Relaxed structures from a DFT study of randomly placed C atoms on Si sites in NiSi2 (Fm-3m); 2.9 per 100 lattice sites, or 4% of the Si sites

They can include metastable forms, forms that only their symmetry keeps from distorting, and reference structures, such as a clean host or a free molecule. Many lattices were held, and may come from another functional. Learned potentials proposed many of the starting structures, and made any amorphous part.

A periodic cell (6 C, 69 Ni and 132 Si atoms), relaxed in PBEsol with the lattice free:
207
Lattice="5.3223 -7.9967 8.0123 -10.7475 -8.0922 -2.6975 8.0133 -8.0428 -10.7494" pbc="T T T"
Si -1.361 -14.758 -12.123
Ni -0.037 -16.088 -10.765
Ni -2.711 -13.431 -10.78
Ni 5.292 -10.753 -10.754
Ni 2.652 -13.621 -10.566
Si 1.317 -17.375 -9.451
Si -1.387 -17.441 -9.449
Si -4.05 -14.783 -9.444
Si -1.322 -14.768 -9.429
C 1.232 -14.771 -9.398
C 4.089 -14.806 -9.429
Si 1.326 -12.153 -9.401
Si -1.382 -12.099 -9.428
Si 3.95 -12.123 -9.405
Si 6.649 -12.078 -9.412
Si 3.984 -9.389 -9.409
Si 6.655 -9.389 -9.426
Ni 2.658 -15.959 -8.249
Ni -0.039 -18.759 -8.11
Ni -2.725 -16.118 -8.094
Ni -5.394 -13.449 -8.088
Ni -0.041 -13.433 -8.099
Ni 5.302 -13.418 -8.095
Ni -2.718 -10.75 -8.079
Ni 2.627 -10.708 -8.074
Ni 8.002 -10.716 -8.077
Ni 5.335 -8.043 -8.074
Si 1.327 -17.367 -6.836
Si 3.961 -17.386 -6.829
Si -1.384 -14.764 -6.765
Si 6.642 -14.766 -6.76
Si 1.323 -14.742 -6.825
Si 3.952 -14.735 -6.81
Si 6.64 -12.077 -6.765
Si 1.276 -20.101 -6.746
Si -1.383 -17.459 -6.737
Si -4.059 -14.786 -6.74
Si -6.73 -12.111 -6.745
Si -4.062 -12.092 -6.75
Si -1.368 -12.096 -6.749
Si 1.288 -12.077 -6.748
Si 3.972 -12.073 -6.745
Si 9.344 -12.036 -6.713
Si -4.047 -9.395 -6.725
Si -1.392 -9.382 -6.738
Si 1.289 -9.369 -6.73
Si 3.985 -9.381 -6.737
Si 6.673 -9.38 -6.724
Si 4.005 -6.692 -6.734
Ni 2.624 -18.725 -5.456
Ni 2.587 -24.119 -5.43
Ni -0.029 -16.086 -5.443
Ni 5.288 -16.081 -5.43
Ni -2.72 -13.428 -5.404
Ni 2.622 -13.398 -5.403
Ni 7.981 -13.393 -5.411
Ni -5.388 -10.757 -5.386
Ni -0.047 -10.738 -5.404
Ni 5.324 -10.732 -5.398
Ni -2.727 -8.023 -5.401
Ni 2.652 -8.036 -5.393
Si 1.222 -20.088 -4.112
Si 3.952 -20.079 -4.108
Si -1.39 -17.475 -4.099
Si 1.277 -17.425 -4.079
Si 3.955 -17.414 -4.077
Si 6.625 -17.442 -4.093
Si 9.271 -17.443 -4.104
Si -4.074 -14.773 -4.077
Si -1.359 -14.761 -4.066
Si 1.283 -14.737 -4.085
Si 3.96 -14.738 -4.079
Si 6.617 -14.733 -4.078
Si 9.318 -14.716 -4.051
Si 11.974 -14.696 -4.066
Si -6.751 -12.09 -4.063
Si -1.376 -12.081 -4.058
Si 3.955 -12.059 -4.058
Si 9.343 -12.028 -4.051
Si -1.376 -9.384 -4.054
Si 1.301 -9.396 -4.058
Si 6.681 -9.39 -4.053
Si 3.998 -6.699 -4.055
Si 6.658 -20.175 -4.022
Si -4.04 -12.085 -4.04
Si 1.296 -12.065 -3.991
Si 6.663 -12.06 -4.035
Si -9.423 -9.423 -4.046
Si -6.721 -9.4 -4.032
Si -4.044 -9.395 -4.049
Si 3.978 -9.396 -4.041
Si -4.062 -6.708 -4.012
Si -1.38 -6.723 -4.027
Si 1.307 -6.714 -4.037
Si 1.302 -4.029 -4.049
Ni -0.071 -18.773 -2.752
Ni 5.302 -18.772 -2.729
Ni -2.717 -16.087 -2.738
Ni 2.614 -16.063 -2.718
Ni 7.962 -16.075 -2.748
Ni -5.406 -13.427 -2.722
Ni -0.043 -13.405 -2.724
Ni 5.276 -13.393 -2.71
Ni 10.651 -13.347 -2.72
Ni -8.077 -10.751 -2.696
Ni -2.687 -10.734 -2.697
Ni 2.627 -10.728 -2.709
Ni 8.024 -10.724 -2.706
Ni -5.38 -8.072 -2.696
Ni -0.026 -8.076 -2.69
Ni 5.334 -8.047 -2.713
Ni -2.723 -5.393 -2.663
Ni 2.656 -5.355 -2.704
C 1.269 -12.046 -1.457
Si 1.267 -20.098 -1.416
Si -1.397 -17.439 -1.393
Si 1.251 -17.41 -1.412
Si 3.957 -17.405 -1.396
Si 6.603 -17.39 -1.401
Si -4.07 -14.768 -1.373
Si -1.39 -14.737 -1.387
Si 1.267 -14.676 -1.363
Si 6.647 -14.71 -1.392
Si 9.308 -14.67 -1.41
Si 12 -14.678 -1.387
Si 3.871 -14.65 -1.356
Si -6.732 -12.093 -1.358
Si -4.045 -12.08 -1.379
Si 3.93 -12.029 -1.354
Si 6.667 -12.04 -1.393
C 9.346 -12.021 -1.362
Si -6.723 -9.4 -1.355
Si 3.97 -9.379 -1.374
Si 6.694 -9.375 -1.365
Si 1.304 -6.715 -1.365
Si 4.002 -6.694 -1.361
Si -1.378 -4.043 -1.353
Si -1.309 -12.092 -1.343
Si -1.306 -9.462 -1.321
Si 1.321 -9.457 -1.338
Si -9.397 -9.397 -1.337
Si -4.033 -9.406 -1.349
Si -4.041 -6.766 -1.27
Si -6.691 -6.729 -1.303
Si -1.363 -6.733 -1.342
Si -4.085 -4.13 -1.281
Si 1.324 -4.025 -1.335
Ni 5.255 -16.011 -0.056
Ni 7.992 -13.356 -0.068
Ni -0.063 -16.075 -0.042
Ni -2.737 -13.415 -0.035
Ni 2.449 -13.212 -0.043
Ni 0.115 -10.896 -0.015
Ni -5.386 -10.757 -0.025
Ni 5.328 -10.697 -0.036
Ni -2.66 -8.108 -0.017
Ni 2.647 -8.021 -0.023
Ni -0.028 -5.375 -0.003
Si 9.325 -12.018 1.225
Si -1.415 -17.419 1.281
Si -4.092 -14.75 1.295
Si -1.391 -14.727 1.322
Si 6.636 -14.687 1.269
Si 1.232 -14.618 1.297
Si 3.881 -14.639 1.256
Si -6.738 -12.069 1.305
Si -4.039 -12.07 1.33
Si -1.338 -12.076 1.325
Si 3.906 -12.021 1.281
Si 6.649 -12.035 1.297
Si -1.305 -9.468 1.298
Si -4.034 -9.365 1.305
Si 1.306 -9.431 1.291
Si 3.963 -9.387 1.319
Si 6.663 -9.343 1.292
Si -1.449 -6.729 1.324
Si 1.3 -6.717 1.34
Si 3.979 -6.676 1.311
Si 1.315 -4.015 1.326
C 1.218 -12.107 1.427
Ni -2.744 -16.076 2.64
Ni 5.275 -13.377 2.629
Ni -2.691 -10.743 2.641
Ni 2.596 -10.737 2.642
Ni 7.992 -10.686 2.643
Ni -5.419 -13.414 2.657
Ni -0.084 -13.363 2.669
Ni -0.041 -8.071 2.654
Ni 5.31 -8.023 2.654
Ni 2.652 -5.339 2.676
Si 1.234 -12.061 3.931
Si -4.051 -14.719 4
Si -1.389 -14.679 3.987
Si -4.006 -12.056 3.978
C -1.374 -12.059 3.97
Si 3.929 -12.047 3.994
Si -1.382 -9.462 4.001
Si 1.272 -9.421 4.011
Si 3.942 -9.378 3.973
Si 6.658 -9.346 4.003
Si 1.29 -6.701 3.987
Si 3.986 -6.679 4.02
Ni -2.691 -13.367 5.324
Ni -0.076 -10.799 5.344
Ni 5.298 -10.694 5.331
Ni 2.623 -8.03 5.337
Si 3.966 -9.351 6.686

A periodic cell (6 C, 69 Ni and 132 Si atoms), relaxed in PBEsol with the lattice free:
207
Lattice="8.0196 8.0164 -5.3407 -10.7493 8.0604 -2.6889 0.001 8.0463 13.398" pbc="T T T"
Si -1.361 14.726 -6.783
Si -4.038 14.749 -6.718
Ni -0.034 10.717 -5.353
Ni -2.716 13.402 -5.368
Si 4.002 6.678 -4.005
Si -4.072 9.397 -4.015
Si -1.37 9.366 -4.013
Si 1.333 9.381 -4.024
Si 4.006 9.373 -4.011
Si 6.706 9.352 -4.047
Si 1.309 12.05 -4.021
C -6.731 12.089 -4.023
Si -4.102 12.059 -4.018
Si -1.383 12.065 -4.027
Si 4.031 12.113 -3.95
Si -4.066 14.736 -4.032
Si -1.377 14.739 -4.036
Si 1.314 14.741 -4.017
Ni 2.666 5.325 -2.654
Ni -5.387 8.043 -2.677
Ni 0 8.03 -2.681
Ni 5.353 8.025 -2.682
Ni -2.702 10.722 -2.68
Ni 2.676 10.726 -2.668
Ni -8.047 10.772 -2.732
Ni -5.407 13.394 -2.695
Ni -0.028 13.403 -2.675
Ni -2.722 16.085 -2.683
Si -4.052 4.03 -1.35
Si -1.342 4.009 -1.357
Si 1.324 3.984 -1.354
Si -6.726 6.699 -1.357
Si -9.389 9.412 -1.391
Si -6.726 9.415 -1.371
Si -6.737 12.07 -1.383
Si -4.063 12.062 -1.354
Si -4.073 14.733 -1.356
Si 4.006 6.635 -1.335
Si -4.034 6.704 -1.338
Si -1.355 6.693 -1.33
Si 1.334 6.671 -1.33
Si -4.046 9.382 -1.336
Si -1.352 9.379 -1.345
Si 1.33 9.375 -1.33
Si 4.013 9.366 -1.337
Si 6.686 9.373 -1.339
Si -1.366 12.061 -1.332
Si 1.327 12.064 -1.34
Si 4.013 12.103 -1.308
Si 1.359 14.734 -1.319
Si -1.364 14.751 -1.344
Si -4.054 17.427 -1.329
Si -1.386 17.426 -1.32
Ni -2.685 2.717 0.018
Ni -5.363 5.372 0.007
Ni -0.032 5.353 0.011
Ni -2.694 8.043 -0.009
Ni 2.666 8.031 0.005
Ni -8.062 8.065 -0.03
Ni -5.39 10.724 0.009
Ni -0.015 10.716 0.01
Ni 5.352 10.697 0.014
Ni -2.717 13.411 -0.006
Ni 2.664 13.403 -0.004
Ni -5.399 16.081 0.008
Ni -0.039 16.087 0.016
Ni -2.716 18.785 0.026
Si 1.352 4.021 1.311
Si 4.01 6.679 1.333
Si -9.403 9.409 1.308
Si -4.036 9.377 1.345
Si -9.427 12.088 1.335
Si -6.731 12.078 1.326
Si -4.05 12.07 1.347
Si -1.363 12.068 1.336
Si 1.329 12.069 1.34
Si 4.012 12.062 1.343
Si 1.32 14.738 1.331
Si 4.015 14.702 1.301
Si -4.052 14.752 1.347
Si -1.385 4.082 1.399
Si -4.023 6.72 1.405
Si -1.365 6.714 1.397
Si 1.316 6.69 1.352
Si -6.717 9.375 1.35
Si -1.358 9.37 1.357
Si 1.318 9.363 1.355
Si 4.007 9.363 1.353
Si 6.68 12.058 1.362
Si -1.378 14.749 1.353
Si -6.754 14.751 1.354
Si -4.057 17.435 1.357
Si 1.308 17.427 1.379
Si -1.355 17.452 1.377
Si -1.37 20.125 1.392
Ni -0.006 2.696 2.657
Ni 2.669 5.359 2.691
Ni -5.374 8.037 2.689
Ni -0.02 8.02 2.698
Ni -8.066 10.739 2.672
Ni -2.698 10.733 2.68
Ni 2.666 10.72 2.683
Ni -5.391 13.413 2.695
Ni -0.027 13.404 2.686
Ni 5.349 13.383 2.723
Ni -2.714 16.094 2.705
Ni 2.668 16.058 2.665
Ni -5.393 18.773 2.704
Ni -0.016 18.79 2.728
Ni -2.699 21.481 2.726
Ni -2.686 5.519 2.83
Si -1.35 4.088 4.021
C -4.101 6.694 4.004
C -1.284 6.696 4.004
Si 1.28 6.704 4.026
Si -4.023 9.321 4.007
Si -1.37 9.32 4.006
Si -6.706 9.39 4.012
Si 1.318 9.369 4.025
Si 4.009 9.379 4.033
Si 4.009 12.049 4.048
Si -9.421 12.106 3.992
Si -6.724 12.063 4.04
Si -4.039 12.053 4.025
Si -1.369 12.055 4.029
Si 1.323 12.063 4.019
Si -1.373 14.738 4.036
Si 1.322 14.75 4.025
Si -6.745 14.761 4.027
Si 4.017 14.753 4.018
Si -6.744 17.427 4.047
Si 1.33 17.449 4.017
Si -1.366 17.455 4.048
Si -4.037 20.131 4.042
Si -1.342 20.154 4.034
Si 6.711 12.086 4.071
Si -4.059 14.747 4.058
Si 6.683 14.779 4.056
Si -4.066 17.423 4.055
Ni -2.694 7.856 5.168
Ni -0.02 5.39 5.347
Ni -0.027 10.711 5.343
Ni -8.079 13.417 5.343
Ni 5.342 16.122 5.348
Ni 2.62 18.784 5.346
Ni -0.032 21.436 5.336
Ni 2.66 8.042 5.376
Ni -5.356 10.709 5.361
Ni -2.713 13.389 5.389
Ni 2.666 13.401 5.374
Ni -5.418 16.08 5.408
Ni -0.027 16.078 5.365
Ni -2.736 18.765 5.388
Si -3.974 9.311 6.633
Si -1.389 9.304 6.634
Si 1.296 20.119 6.639
Si -1.369 6.703 6.653
Si 1.298 6.718 6.728
Si 1.305 9.385 6.716
Si -4.036 12.021 6.746
Si -1.348 12.035 6.712
Si 1.318 12.049 6.711
Si -6.714 12.07 6.721
Si 4.008 12.058 6.731
Si -6.759 14.717 6.745
Si -4.08 14.711 6.736
Si -1.371 14.738 6.717
Si 1.325 14.747 6.708
Si -9.439 14.777 6.704
Si 4.034 14.762 6.692
Si 6.713 14.761 6.693
Si -6.792 17.419 6.746
Si -4.095 17.441 6.742
Si -1.382 17.421 6.707
Si 1.311 17.436 6.696
Si 3.992 17.459 6.68
Si -4.089 20.11 6.719
Si -1.37 20.112 6.689
Ni -0.059 8.066 8.036
Ni -2.647 10.642 8.025
Ni 5.343 13.405 8.047
Ni 2.675 16.083 8.034
Ni 2.661 10.705 8.056
Ni -5.409 13.36 8.083
Ni -0.015 13.403 8.05
Ni -8.119 16.041 8.071
Ni -2.729 16.077 8.051
Ni -5.447 18.785 8.075
Si 1.264 9.349 9.4
Si -4.026 9.405 9.364
C -1.322 9.374 9.382
Si -4.03 12.032 9.359
Si -1.371 11.998 9.365
Si 1.319 12.041 9.393
C -6.772 12.12 9.4
Si 3.996 12.05 9.435
C -9.364 14.712 9.399
Si -6.762 14.719 9.37
Si -4.076 14.723 9.395
Si -1.358 14.734 9.382
Si 1.348 14.719 9.395
Si -6.763 17.419 9.381
Ni -0.046 10.701 10.691
Ni -2.69 13.4 10.71
Ni -10.711 16.098 10.675
Si -1.34 9.386 12.028
Si 1.339 9.375 12.034

A periodic cell (6 C, 69 Ni and 132 Si atoms), relaxed in PBEsol with the lattice free:
207
Lattice="-2.6907 -13.3337 0.0177 -10.78 2.6807 -8.0275 5.4065 -2.654 -13.3923" pbc="T T T"
Ni -8.058 -13.276 -21.393
Si -6.725 -11.844 -20.055
C -6.74 -9.331 -20.058
Si -6.723 -6.66 -20.068
Si -6.737 -3.984 -20.07
Si -4.034 -1.274 -20.086
Ni -5.408 -8.01 -18.773
Ni -5.381 -13.279 -18.734
Ni -8.08 -10.588 -18.71
Ni -5.378 -2.632 -18.738
Si -4.011 -11.975 -17.39
Si -9.406 -11.897 -17.397
Si -6.74 -11.946 -17.399
Si -6.745 -9.309 -17.422
Si -4.06 -9.323 -17.43
Si -6.759 -6.686 -17.419
Si -4.049 -6.68 -17.429
Si -1.331 -6.666 -17.415
Si -6.73 -3.975 -17.397
Si -4.038 -3.997 -17.412
Si -1.316 -4 -17.404
Si -6.746 -1.292 -17.404
Si -4.024 -1.297 -17.405
Si -1.344 -1.311 -17.417
Ni -2.667 -13.332 -16.053
Ni -8.107 -8.022 -16.079
Ni -2.686 -8.001 -16.071
Ni -5.393 -5.345 -16.078
Ni 0.019 -5.341 -16.06
Ni -2.68 -2.664 -16.071
Ni -8.078 -2.65 -16.055
Ni -5.382 0.029 -16.068
Ni -5.364 -10.658 -16.04
Si -9.456 -9.306 -14.751
Si -1.305 -14.684 -14.734
Si -9.426 -11.959 -14.725
Si -6.728 -11.975 -14.698
Si -4.014 -11.993 -14.705
Si -1.31 -11.992 -14.713
Si 1.405 -11.998 -14.689
Si 1.408 -9.351 -14.683
Si -6.752 -9.325 -14.739
Si -4.026 -9.324 -14.706
Si -1.317 -9.329 -14.717
Si -9.474 -6.673 -14.719
Si -6.769 -6.679 -14.743
Si -4.045 -6.667 -14.729
Si -1.328 -6.675 -14.713
Si 1.37 -6.68 -14.719
Si -6.728 -3.995 -14.729
Si -4.032 -4.003 -14.728
Si -1.33 -4.001 -14.716
Si 1.378 -3.995 -14.739
Si -6.724 -1.31 -14.723
Si -4.03 -1.317 -14.731
Si -1.33 -1.325 -14.722
Ni -5.375 -13.319 -13.359
Ni 0.02 -13.332 -13.386
Ni -2.658 -10.655 -13.36
Ni -8.09 -10.63 -13.356
Ni -5.404 -7.989 -13.376
Ni 0.028 -8.009 -13.356
Ni -8.075 -5.323 -13.396
Ni -2.679 -5.336 -13.386
Ni 2.7 -5.323 -13.376
Ni -5.368 -2.657 -13.383
Ni 0.02 -2.662 -13.392
Ni -8.081 0.033 -13.401
Ni 2.759 -10.698 -13.342
Si -9.465 -9.272 -12.056
Si 4.063 -3.974 -12.066
Si -6.73 -1.307 -12.06
Si -1.328 -14.65 -12.034
Si 1.38 -14.624 -12.022
Si -9.442 -11.966 -12.028
Si -6.732 -11.972 -12.028
Si -4.024 -11.979 -12.018
Si -1.298 -11.999 -12.016
Si 1.403 -11.986 -11.997
Si 1.384 -9.361 -12.016
Si -6.761 -9.292 -12.007
Si -4.035 -9.319 -12.037
Si -1.304 -9.346 -11.984
Si -4.034 -6.662 -12.039
Si -1.336 -6.658 -12.021
Si -9.451 -6.647 -12.039
Si -6.755 -6.646 -12.027
Si 1.339 -6.639 -12.012
Si -9.416 -4.001 -12.025
Si -6.727 -3.985 -12.044
Si -4.012 -3.993 -12.034
Si -1.333 -3.994 -11.993
Si 1.343 -3.994 -12.027
Si -9.434 -1.29 -12.045
Si -4.014 -1.331 -12.023
Si -1.329 -1.333 -12.035
Ni -2.682 -13.314 -10.685
Ni 0.045 -10.69 -10.664
Ni -10.78 -10.622 -10.697
Ni -5.38 -10.636 -10.681
Ni -2.683 -7.999 -10.693
Ni 2.688 -7.977 -10.691
Ni -8.127 -7.947 -10.681
Ni -10.733 -5.344 -10.662
Ni -5.373 -5.315 -10.705
Ni -0.017 -5.31 -10.663
Ni -2.661 -2.666 -10.686
Ni -8.075 -2.632 -10.708
Ni 2.715 -2.647 -10.721
Ni -5.385 0.022 -10.708
C 1.367 -11.993 -9.382
Si -9.431 -11.947 -9.363
Si -6.752 -9.282 -9.358
Si -6.76 -6.643 -9.365
Si -4.024 -6.634 -9.362
Si -9.419 -4.004 -9.358
Si -6.729 -3.99 -9.37
Si -3.988 -3.979 -9.359
C -1.345 -3.981 -9.377
Si 1.332 -3.989 -9.368
Si -1.331 -1.358 -9.351
Si -9.451 -1.304 -9.389
Si -6.73 -1.304 -9.362
Si -4.024 -1.325 -9.367
Si 1.354 -1.33 -9.378
Si -9.447 1.378 -9.384
Si -6.727 -11.971 -9.347
Si -4.006 -11.981 -9.336
Si -1.295 -11.981 -9.335
Si 1.345 -9.363 -9.34
Si -12.116 -9.283 -9.339
Si -4.013 -9.32 -9.331
Si -1.328 -9.339 -9.308
Si -9.46 -9.219 -9.336
C -9.492 -6.653 -9.294
Si 1.316 -6.68 -9.337
Si -1.34 -6.638 -9.337
Ni -0.004 -2.68 -8.054
Ni 0.01 -13.327 -8.035
Ni -2.668 -10.65 -7.991
Ni -8.086 -10.625 -8.017
Ni -5.365 -7.97 -8.021
Ni -0.017 -8.021 -7.994
Ni -10.794 -7.928 -8
Ni -8.091 -5.329 -8.046
Ni -2.653 -5.283 -8.043
Ni -5.384 -2.65 -8.022
Ni -10.783 -2.628 -8.027
Ni -8.095 0.036 -8.044
Ni -2.687 0.024 -8.035
Si -6.739 -11.981 -6.682
Si -4.019 -11.993 -6.664
Si -1.353 -11.989 -6.684
Si -9.446 -9.28 -6.687
Si -6.706 -9.308 -6.679
Si -3.988 -9.322 -6.68
C -1.326 -9.342 -6.698
Si -6.747 -6.651 -6.701
Si -1.329 -6.674 -6.694
Si 1.343 -6.676 -6.685
Si -9.447 -6.641 -6.73
Si -3.98 -6.648 -6.701
Si -9.457 -4.014 -6.71
Si -6.733 -4.008 -6.704
Si -4.005 -3.971 -6.689
Si -1.323 -3.99 -6.701
Si 1.34 -3.995 -6.704
Si -9.431 -1.305 -6.692
Si -6.752 -1.322 -6.702
Si -4.016 -1.319 -6.676
Si -1.343 -1.345 -6.679
Si 1.34 -1.321 -6.72
Si -6.742 1.369 -6.695
Ni -0.048 -10.641 -5.38
Ni -2.635 -8.017 -5.371
Ni -5.358 -5.332 -5.361
Ni -8.092 -2.676 -5.363
Ni -5.403 0.006 -5.361
Ni -2.707 -13.365 -5.34
Ni -5.382 -10.656 -5.341
Ni -8.067 -7.984 -5.337
Ni 0.021 -5.332 -5.331
Ni -2.666 -2.644 -5.329
Si -4.032 -12.053 -4.012
Si -6.714 -12.013 -4.006
Si -1.364 -11.993 -4.026
Si -6.725 -9.331 -3.998
Si -4.002 -9.344 -4.02
Si -1.326 -9.33 -4.008
Si -6.707 -6.666 -4.005
Si -4.003 -6.692 -4.033
Si -1.3 -6.69 -3.997
Si -4.008 -4.001 -4.006
Si -1.341 -3.966 -4.02
Si -4.013 -1.341 -4.019
C -1.33 -1.327 -4.02
Si 1.307 -1.323 -4.028
Ni -2.692 -10.668 -2.668
Ni -5.351 -8.005 -2.66
Ni -2.675 -5.368 -2.668
Ni -0.022 -2.635 -2.694
Ni -2.67 -0.029 -2.706
Si -1.347 -1.327 -1.365
Si -4.034 -12.009 -1.341
Si -1.299 -9.329 -1.311
Si -1.32 -6.7 -1.312
Si -1.352 -3.985 -1.35
